Relaxed surfaces of YFeO3 (Pnma)

Miller indices refer to the conventional cell with roughly a = 5.6 Å, b = 7.6 Å, c = 5.3 Å. A slab's termination, or an adsorbate's site, needn't be the most stable one. Unless it was free, the lattice is the bulk crystal's, which may come from another functional.

A (121) slab with H added as an adsorbate (12 Fe, 1 H, 36 O and 12 Y atoms, net moment 1 μB), relaxed in r2SCAN+U with the first 20 atoms held:
61
Lattice="7.7018 0 0 -0.4469 10.8304 0 0 0 23.034" pbc="T T F"
O 7.051 9.125 6.535
O 3.743 1.811 6.622
O 7.543 3.523 6.718
O 3.951 7.145 6.734
O 1.974 5.173 7.039
Y 1.935 2.88 7.364
Y 5.64 2.808 7.481
Fe -0.255 10.563 7.538
Fe 4 0.19 7.573
Fe 0.143 5.202 7.627
O 1.787 10.23 7.585
O 6.012 0.573 7.658
Fe 3.765 5.528 7.688
Y 5.817 7.861 7.731
Y 2.16 8.044 7.738
O 5.792 5.338 7.988
O 0.227 7.051 8.404
O 3.622 3.732 8.601
O 4.166 9.183 8.583
O 0.814 1.467 8.659
O 3.177 6.553 9.199
O 3.806 0.933 9.35
O 0.527 4.349 9.339
O 7.198 9.693 9.288
O 6.008 2.637 9.684
Y 5.904 0.177 9.934
Y 1.892 0.087 10.136
Fe -0.003 8.026 10.245
Fe 3.845 8.056 10.238
Fe 0.235 2.645 10.261
Fe 4.07 2.663 10.26
O 5.787 7.422 10.252
O 1.886 8.706 10.269
Y 6.278 5.221 10.412
Y 2.242 5.155 10.687
O 2.15 2.648 10.867
O 7.618 0.952 11.234
O 4.375 4.354 11.197
O 0.505 6.466 11.303
O 4.482 9.558 11.314
O 4.525 1.525 11.916
O 7.35 3.809 11.896
O 3.493 6.957 11.887
O -0.251 9.017 12.222
O 1.901 10.742 12.515
Y 1.869 8.253 12.714
Y 5.473 8.046 12.769
Fe 3.921 10.576 12.838
Fe 0.296 0.04 12.913
O 2.249 4.653 12.942
Fe 4.189 4.998 13.029
Fe 0.225 5.359 13.047
O 5.845 5.918 13.039
Y 2.527 2.429 13.062
Y 6.231 2.34 13.157
O 6.153 0.075 13.507
O 0.621 1.708 13.836
O 3.681 8.948 13.787
O 4.456 3.362 13.96
O 0.749 6.942 14.179
H 1.08 6.743 15.059

A (121) slab with H added as an adsorbate (12 Fe, 1 H, 36 O and 12 Y atoms, net moment 1 μB), relaxed in r2SCAN+U with the first 20 atoms held:
61
Lattice="7.7018 0 0 -0.4469 10.8304 0 0 0 23.034" pbc="T T F"
O 7.051 9.125 6.535
O 3.743 1.811 6.622
O 7.543 3.523 6.718
O 3.951 7.145 6.734
O 1.974 5.173 7.039
Y 1.935 2.88 7.364
Y 5.64 2.808 7.481
Fe -0.255 10.563 7.538
Fe 4 0.19 7.573
Fe 0.143 5.202 7.627
O 1.787 10.23 7.585
O 6.012 0.573 7.658
Fe 3.765 5.528 7.688
Y 5.817 7.861 7.731
Y 2.16 8.044 7.738
O 5.792 5.338 7.988
O 0.227 7.051 8.404
O 3.622 3.732 8.601
O 4.166 9.183 8.583
O 0.814 1.467 8.659
O 3.164 6.517 9.227
O 0.519 4.318 9.315
O 7.178 9.67 9.268
O 3.797 0.903 9.369
O 5.992 2.624 9.674
Y 5.879 0.11 9.92
Y 1.868 0.063 10.145
Fe 4.067 2.631 10.245
Fe 0.031 7.993 10.171
Fe 0.211 2.609 10.26
Fe 3.833 8.016 10.286
O 1.83 8.707 10.303
Y 6.256 5.159 10.401
O 5.874 7.371 10.373
Y 2.233 5.074 10.61
O 2.146 2.608 10.857
O 7.605 0.921 11.231
O 4.332 4.333 11.198
O 0.556 6.435 11.3
O 4.477 9.522 11.411
O 7.356 3.78 11.842
O 4.549 1.561 11.906
O 3.545 6.846 12.13
O -0.243 9.108 12.235
O 1.963 10.754 12.613
Y 5.63 7.931 12.661
Y 1.836 8.228 12.707
Fe 3.957 10.669 12.795
Fe 0.24 0.083 12.949
O 2.09 4.649 12.907
Fe 4.121 5.09 12.981
Fe 0.293 5.525 13.021
O 5.969 5.771 12.973
Y 2.488 2.452 13.061
Y 6.195 2.457 13.178
O 6.103 0.188 13.589
O 0.584 1.752 13.837
O 4.365 3.449 13.939
O 0.656 7.007 13.994
O 3.793 8.904 13.958
H 3.843 9.1 14.897

A (121) slab with H added as an adsorbate (12 Fe, 1 H, 36 O and 12 Y atoms, net moment 1 μB), relaxed in r2SCAN+U with the first 20 atoms held:
61
Lattice="7.7018 0 0 -0.4469 10.8304 0 0 0 23.034" pbc="T T F"
O 7.051 9.125 6.535
O 3.743 1.811 6.622
O 7.543 3.523 6.718
O 3.951 7.145 6.734
O 1.974 5.173 7.039
Y 1.935 2.88 7.364
Y 5.64 2.808 7.481
Fe -0.255 10.563 7.538
Fe 4 0.19 7.573
Fe 0.143 5.202 7.627
O 1.787 10.23 7.585
O 6.012 0.573 7.658
Fe 3.765 5.528 7.688
Y 5.817 7.861 7.731
Y 2.16 8.044 7.738
O 5.792 5.338 7.988
O 0.227 7.051 8.404
O 3.622 3.732 8.601
O 4.166 9.183 8.583
O 0.814 1.467 8.659
O 3.195 6.567 9.209
O 0.524 4.326 9.31
O 7.204 9.711 9.294
O 3.794 0.909 9.359
O 5.99 2.647 9.681
Y 5.908 0.176 9.955
Y 1.856 0.094 10.191
Fe 4.064 2.64 10.227
Fe 0.221 2.635 10.261
O 5.778 7.411 10.262
Fe -0.014 8.071 10.298
Fe 3.841 8.084 10.261
O 1.907 8.71 10.307
Y 6.274 5.21 10.375
Y 2.239 5.122 10.59
O 2.156 2.647 10.845
O 4.355 4.347 11.171
O 7.589 1.016 11.268
O 0.506 6.405 11.255
O 4.502 9.565 11.362
O 4.49 1.522 11.902
O 7.381 3.826 11.879
O 3.531 6.919 11.961
O -0.256 8.966 12.085
O 2.309 0.02 12.672
Y 5.518 8.024 12.778
Y 1.87 8.236 12.812
O 2.159 4.697 12.868
Fe 4.145 5.095 12.943
Fe 3.951 10.578 12.913
Y 2.56 2.474 13.016
Fe 0.265 5.526 12.995
O 5.918 5.855 12.959
Fe -0.151 10.808 13.007
Y 6.182 2.389 13.051
O 6.163 0.19 13.596
O 3.743 8.95 13.826
O 4.401 3.429 13.868
O 0.679 6.948 14.017
O 0.593 2.03 14.144
H 0.545 1.742 15.061

A (121) slab with H added as an adsorbate (12 Fe, 1 H, 36 O and 12 Y atoms, net moment 1 μB), relaxed in r2SCAN+U with the first 20 atoms held:
61
Lattice="7.7018 0 0 -0.4469 10.8304 0 0 0 23.034" pbc="T T F"
O 7.051 9.125 6.535
O 3.743 1.811 6.622
O 7.543 3.523 6.718
O 3.951 7.145 6.734
O 1.974 5.173 7.039
Y 1.935 2.88 7.364
Y 5.64 2.808 7.481
Fe -0.255 10.563 7.538
Fe 4 0.19 7.573
Fe 0.143 5.202 7.627
O 1.787 10.23 7.585
O 6.012 0.573 7.658
Fe 3.765 5.528 7.688
Y 5.817 7.861 7.731
Y 2.16 8.044 7.738
O 5.792 5.338 7.988
O 0.227 7.051 8.404
O 3.622 3.732 8.601
O 4.166 9.183 8.583
O 0.814 1.467 8.659
O 3.189 6.559 9.202
O 0.531 4.344 9.326
O 7.199 9.69 9.278
O 3.813 0.921 9.372
O 6.001 2.628 9.686
Y 5.914 0.164 9.92
Y 1.89 0.083 10.137
Fe 0.227 2.656 10.245
Fe 4.075 2.665 10.273
O 5.798 7.421 10.283
Fe 0.004 8.037 10.253
Fe 3.833 8.07 10.26
O 1.887 8.703 10.253
Y 6.234 5.196 10.426
Y 2.269 5.127 10.646
O 2.14 2.638 10.85
O 7.602 0.972 11.238
O 4.342 4.341 11.195
O 0.514 6.436 11.294
O 4.49 9.582 11.325
O 7.364 3.813 11.87
O 3.498 6.983 11.899
O 4.482 1.601 12.014
O -0.247 9.048 12.144
O 1.887 10.773 12.543
Y 5.512 8.043 12.772
Y 1.869 8.253 12.802
Fe 0.292 0.037 12.895
Fe 3.929 10.591 12.856
Y 2.459 2.456 13.028
O 2.136 4.674 12.958
Fe 4.075 5.218 13.046
Fe 0.248 5.566 13.032
O 5.926 5.861 13
Y 6.271 2.375 13.117
O 6.174 0.109 13.497
O 0.594 1.74 13.824
O 3.742 8.969 13.804
O 0.695 6.988 14.043
O 4.42 3.297 14.219
H 4.397 3.551 15.146

A (121) slab with H added as an adsorbate (12 Fe, 1 H, 36 O and 12 Y atoms, net moment 1 μB), relaxed in r2SCAN+U with the first 20 atoms held:
61
Lattice="7.7018 0 0 -0.4469 10.8304 0 0 0 23.034" pbc="T T F"
O 7.051 9.125 6.535
O 3.743 1.811 6.622
O 7.543 3.523 6.718
O 3.951 7.145 6.734
O 1.974 5.173 7.039
Y 1.935 2.88 7.364
Y 5.64 2.808 7.481
Fe -0.255 10.563 7.538
Fe 4 0.19 7.573
Fe 0.143 5.202 7.627
O 1.787 10.23 7.585
O 6.012 0.573 7.658
Fe 3.765 5.528 7.688
Y 5.817 7.861 7.731
Y 2.16 8.044 7.738
O 5.792 5.338 7.988
O 0.227 7.051 8.404
O 3.622 3.732 8.601
O 4.166 9.183 8.583
O 0.814 1.467 8.659
O 3.19 6.562 9.198
O 3.807 0.933 9.348
O 0.535 4.354 9.345
O 7.193 9.684 9.288
O 6.011 2.649 9.674
Y 5.905 0.19 9.935
Y 1.894 0.095 10.138
Fe 3.855 8.06 10.243
Fe 0.237 2.655 10.271
Fe 4.07 2.66 10.281
O 5.805 7.408 10.261
Fe -0.014 8.039 10.253
O 1.877 8.697 10.279
Y 6.212 5.173 10.365
Y 2.312 5.134 10.682
O 2.144 2.646 10.869
O 7.629 0.946 11.218
O 4.345 4.359 11.183
O 0.525 6.451 11.34
O 4.484 9.567 11.315
O 4.529 1.532 11.906
O 7.283 3.814 11.885
O 3.528 6.974 11.895
O -0.251 9.004 12.231
O 1.891 10.75 12.518
Y 1.9 8.288 12.716
Y 5.46 8.055 12.784
Fe 3.919 10.598 12.834
Fe 0.279 0.067 12.912
O 2.029 4.651 12.943
Fe 0.232 5.431 12.937
Y 2.496 2.467 13.09
O 6.015 5.928 13.086
Y 6.161 2.373 13.205
Fe 4.273 5.029 13.159
O 6.143 0.088 13.503
O 0.58 1.725 13.835
O 3.69 8.974 13.798
O 4.363 3.301 14.044
O 0.809 6.929 14.175
H 1.328 6.594 14.915

A (121) slab with H added as an adsorbate (12 Fe, 1 H, 36 O and 12 Y atoms, net moment 1 μB), relaxed in r2SCAN+U with the first 20 atoms held:
61
Lattice="7.7018 0 0 -0.4469 10.8304 0 0 0 23.034" pbc="T T F"
O 7.051 9.125 6.535
O 3.743 1.811 6.622
O 7.543 3.523 6.718
O 3.951 7.145 6.734
O 1.974 5.173 7.039
Y 1.935 2.88 7.364
Y 5.64 2.808 7.481
Fe -0.255 10.563 7.538
Fe 4 0.19 7.573
Fe 0.143 5.202 7.627
O 1.787 10.23 7.585
O 6.012 0.573 7.658
Fe 3.765 5.528 7.688
Y 5.817 7.861 7.731
Y 2.16 8.044 7.738
O 5.792 5.338 7.988
O 0.227 7.051 8.404
O 3.622 3.732 8.601
O 4.166 9.183 8.583
O 0.814 1.467 8.659
O 3.198 6.554 9.212
O 0.522 4.33 9.319
O 7.189 9.695 9.271
O 3.799 0.916 9.362
O 6 2.655 9.675
Y 5.876 0.139 9.97
Y 1.872 0.077 10.16
Fe 0.004 8.042 10.21
O 1.904 8.689 10.245
Fe 0.214 2.635 10.258
Fe 4.081 2.64 10.267
O 5.8 7.419 10.266
Fe 3.849 8.058 10.273
Y 6.255 5.197 10.391
Y 2.237 5.106 10.597
O 2.15 2.641 10.86
O 7.6 0.973 11.238
O 4.331 4.376 11.173
O 0.523 6.439 11.254
O 4.459 9.518 11.387
O 4.58 1.557 11.889
O 7.338 3.835 11.884
O 3.539 6.959 11.988
O -0.219 9.065 12.038
O 1.854 10.725 12.557
Y 5.628 8.105 12.73
Y 1.845 8.292 12.708
Fe 0.321 0.09 12.933
O 2.137 4.726 12.889
O 5.927 5.911 12.925
Fe 3.936 10.697 12.911
Y 2.518 2.486 13.049
Fe 4.159 5.116 12.954
Fe 0.264 5.57 12.989
Y 6.245 2.379 13.169
O 6.258 0.038 13.594
O 0.634 1.803 13.838
O 4.432 3.479 13.892
O 0.615 7.069 13.951
O 3.751 8.883 14.027
H 3.805 9.034 14.975

A (121) slab with H added as an adsorbate (12 Fe, 1 H, 36 O and 12 Y atoms, net moment 1 μB), relaxed in r2SCAN+U with the first 20 atoms held:
61
Lattice="7.7018 0 0 -0.4469 10.8304 0 0 0 23.034" pbc="T T F"
O 7.051 9.125 6.535
O 3.743 1.811 6.622
O 7.543 3.523 6.718
O 3.951 7.145 6.734
O 1.974 5.173 7.039
Y 1.935 2.88 7.364
Y 5.64 2.808 7.481
Fe -0.255 10.563 7.538
Fe 4 0.19 7.573
Fe 0.143 5.202 7.627
O 1.787 10.23 7.585
O 6.012 0.573 7.658
Fe 3.765 5.528 7.688
Y 5.817 7.861 7.731
Y 2.16 8.044 7.738
O 5.792 5.338 7.988
O 0.227 7.051 8.404
O 3.622 3.732 8.601
O 4.166 9.183 8.583
O 0.814 1.467 8.659
O 3.182 6.58 9.221
O 0.531 4.338 9.319
O 7.211 9.734 9.308
O 3.81 0.925 9.37
O 6.005 2.65 9.671
Y 5.925 0.195 9.929
Y 1.877 0.107 10.176
Fe 4.069 2.677 10.246
Fe 0.025 8.084 10.239
Fe 0.221 2.655 10.275
Fe 3.837 8.1 10.281
Y 6.268 5.232 10.363
O 5.721 7.404 10.353
O 2.001 8.792 10.42
Y 2.211 5.15 10.606
O 2.154 2.646 10.862
O 4.332 4.404 11.172
O 7.624 0.98 11.275
O 0.506 6.492 11.312
O 4.557 9.588 11.42
O 7.36 3.849 11.841
O 4.581 1.633 11.891
O 3.53 6.952 12.059
O -0.21 9.216 12.398
O 2.478 0.021 12.691
Y 5.687 7.975 12.656
Y 1.837 8.309 12.784
Fe 3.985 10.739 12.799
O 2.11 4.726 12.88
Fe 0.215 0.185 13.031
Fe 4.108 5.157 12.952
Fe 0.287 5.566 13.017
O 5.94 5.821 12.998
Y 2.492 2.508 13.068
Y 6.183 2.56 13.192
O 6.073 0.316 13.651
O 0.581 1.858 13.873
O 4.344 3.525 13.934
O 0.668 7.024 14.018
O 3.865 8.915 13.953
H 3.962 9.14 14.882

A (121) slab with H added as an adsorbate (12 Fe, 1 H, 36 O and 12 Y atoms, net moment 1 μB), relaxed in r2SCAN+U with the first 20 atoms held:
61
Lattice="7.7018 0 0 -0.4469 10.8304 0 0 0 23.034" pbc="T T F"
O 7.051 9.125 6.535
O 3.743 1.811 6.622
O 7.543 3.523 6.718
O 3.951 7.145 6.734
O 1.974 5.173 7.039
Y 1.935 2.88 7.364
Y 5.64 2.808 7.481
Fe -0.255 10.563 7.538
Fe 4 0.19 7.573
Fe 0.143 5.202 7.627
O 1.787 10.23 7.585
O 6.012 0.573 7.658
Fe 3.765 5.528 7.688
Y 5.817 7.861 7.731
Y 2.16 8.044 7.738
O 5.792 5.338 7.988
O 0.227 7.051 8.404
O 3.622 3.732 8.601
O 4.166 9.183 8.583
O 0.814 1.467 8.659
O 3.195 6.556 9.211
O 0.526 4.33 9.316
O 7.189 9.696 9.279
O 3.796 0.915 9.356
O 6.01 2.665 9.667
Y 5.86 0.141 9.993
Y 1.877 0.078 10.15
Fe 0.005 8.047 10.213
Fe 0.216 2.631 10.254
Fe 4.085 2.642 10.264
O 5.808 7.414 10.266
Fe 3.849 8.063 10.269
O 1.901 8.691 10.253
Y 6.256 5.193 10.385
Y 2.239 5.103 10.594
O 2.146 2.634 10.858
O 7.613 0.96 11.237
O 4.331 4.383 11.168
O 0.529 6.445 11.264
O 4.474 9.502 11.387
O 4.586 1.6 11.854
O 7.336 3.829 11.879
O 3.536 6.941 11.978
O -0.211 9.073 12.077
O 1.92 10.712 12.61
Y 5.613 8.082 12.726
Y 1.839 8.238 12.726
Fe 0.307 0.084 12.932
O 2.132 4.713 12.886
Fe 4.152 5.116 12.949
O 5.927 5.895 12.918
Y 2.537 2.477 13.042
Fe 0.258 5.546 12.987
Fe 3.91 10.66 12.955
Y 6.219 2.388 13.149
O 6.191 0.044 13.553
O 0.626 1.772 13.815
O 4.424 3.485 13.899
O 0.613 7.029 13.972
O 3.754 8.766 14.044
H 3.752 8.932 14.99

A (121) slab with H added as an adsorbate (12 Fe, 1 H, 36 O and 12 Y atoms, net moment 1 μB), relaxed in r2SCAN+U with the first 20 atoms held:
61
Lattice="7.7018 0 0 -0.4469 10.8304 0 0 0 23.034" pbc="T T F"
O 7.051 9.125 6.535
O 3.743 1.811 6.622
O 7.543 3.523 6.718
O 3.951 7.145 6.734
O 1.974 5.173 7.039
Y 1.935 2.88 7.364
Y 5.64 2.808 7.481
Fe -0.255 10.563 7.538
Fe 4 0.19 7.573
Fe 0.143 5.202 7.627
O 1.787 10.23 7.585
O 6.012 0.573 7.658
Fe 3.765 5.528 7.688
Y 5.817 7.861 7.731
Y 2.16 8.044 7.738
O 5.792 5.338 7.988
O 0.227 7.051 8.404
O 3.622 3.732 8.601
O 4.166 9.183 8.583
O 0.814 1.467 8.659
O 3.184 6.559 9.209
O 0.528 4.34 9.32
O 7.199 9.687 9.284
O 3.805 0.932 9.357
O 5.993 2.63 9.672
Y 5.908 0.18 9.929
Y 1.89 0.085 10.136
Fe 3.854 8.06 10.248
Fe 0.22 2.645 10.269
Fe 4.072 2.668 10.266
O 5.788 7.428 10.272
Fe -0.003 8.036 10.262
O 1.896 8.701 10.285
Y 6.29 5.214 10.4
Y 2.215 5.15 10.658
O 2.149 2.672 10.867
O 7.63 0.943 11.219
O 4.353 4.385 11.199
O 0.494 6.455 11.292
O 4.48 9.57 11.322
O 7.308 3.778 11.831
O 4.518 1.566 11.934
O 3.527 6.945 11.943
O -0.242 9.035 12.208
O 1.902 10.761 12.526
Y 1.882 8.273 12.741
Y 5.489 8.078 12.784
Fe 3.921 10.608 12.84
Fe 0.291 0.072 12.913
O 2.149 4.724 12.946
Fe 4.167 5.084 12.998
Y 2.508 2.486 13.058
Fe 0.211 5.442 13.103
O 5.908 5.922 13.078
Y 6.222 2.409 13.17
O 6.154 0.113 13.502
O 0.611 1.745 13.828
O 3.701 8.98 13.797
O 4.413 3.454 13.94
O 0.734 7.08 14.241
H 0.944 6.926 15.164

A (121) slab (12 Fe, 36 O and 12 Y atoms), relaxed in r2SCAN+U with the first 20 atoms held:
60
Lattice="7.7018 0 0 -0.4469 10.8304 0 0 0 23.034" pbc="T T F"
O 7.051 9.125 6.535
O 3.743 1.811 6.622
O 7.543 3.523 6.718
O 3.951 7.145 6.734
O 1.974 5.173 7.039
Y 1.935 2.88 7.364
Y 5.64 2.808 7.481
Fe -0.255 10.563 7.538
Fe 4 0.19 7.573
Fe 0.143 5.202 7.627
O 1.787 10.23 7.585
O 6.012 0.573 7.658
Fe 3.765 5.528 7.688
Y 5.817 7.861 7.731
Y 2.16 8.044 7.738
O 5.792 5.338 7.988
O 0.227 7.051 8.404
O 3.622 3.732 8.601
O 4.166 9.183 8.583
O 0.814 1.467 8.659
O 3.195 6.559 9.208
O 0.517 4.329 9.317
O 7.201 9.692 9.278
O 3.804 0.921 9.36
O 5.994 2.638 9.681
Y 5.905 0.166 9.935
Y 1.885 0.078 10.15
Fe 0.218 2.644 10.268
Fe 4.069 2.643 10.268
O 5.795 7.425 10.256
Fe -0.003 8.056 10.264
Fe 3.849 8.057 10.272
O 1.9 8.692 10.278
Y 6.251 5.208 10.39
Y 2.231 5.12 10.605
O 2.144 2.651 10.854
O 7.62 0.959 11.219
O 4.332 4.365 11.177
O 0.491 6.429 11.26
O 4.501 9.555 11.333
O 4.52 1.555 11.932
O 7.327 3.823 11.876
O 3.529 6.934 11.959
O -0.236 9.071 12.137
O 1.902 10.783 12.547
Y 5.539 8.074 12.808
Y 1.873 8.258 12.807
Fe 0.293 0.087 12.911
O 2.126 4.716 12.88
O 5.905 5.885 12.947
Fe 3.928 10.59 12.851
Fe 4.136 5.099 12.963
Fe 0.241 5.556 12.999
Y 2.5 2.478 13.055
Y 6.203 2.409 13.172
O 6.164 0.118 13.501
O 0.596 1.766 13.818
O 3.741 8.974 13.806
O 4.395 3.476 13.913
O 0.633 6.997 13.998
